Relaxed structures from a DFT study of the gas-phase reaction WF6 + SiF(OH)(OSiH3)2 → W(OSiF(OSiH3)2)F5 + HF; second reactant: a molecular model of a silanol beside a fluoride, surface modeled: silica

They can include metastable forms and fragments. Learned potentials proposed many of the starting structures.

A free molecule (6 F, 6 H, 3 O, 3 Si and 1 W atoms, singlet), relaxed in ωB97X-D3(BJ):
19
pbc="F F F"
W -0.222 -1.133 1.937
F 0.993 -1.257 3.311
F -1.033 -2.7 2.497
F -1.347 -0.173 3.034
F -1.49 -1.078 0.581
F 0.869 -2.182 0.869
O 0.55 0.376 1.248
Si 0.958 1.183 -0.142
F 1.781 2.446 0.319
O -0.389 1.61 -0.885
Si -2.004 1.897 -0.66
H -2.287 3.277 -1.119
H -2.324 1.763 0.781
H -2.772 0.92 -1.463
O 1.884 0.236 -1.031
Si 1.737 -1.03 -2.09
H 0.347 -1.544 -2.041
H 2.047 -0.532 -3.451
H 2.702 -2.079 -1.694
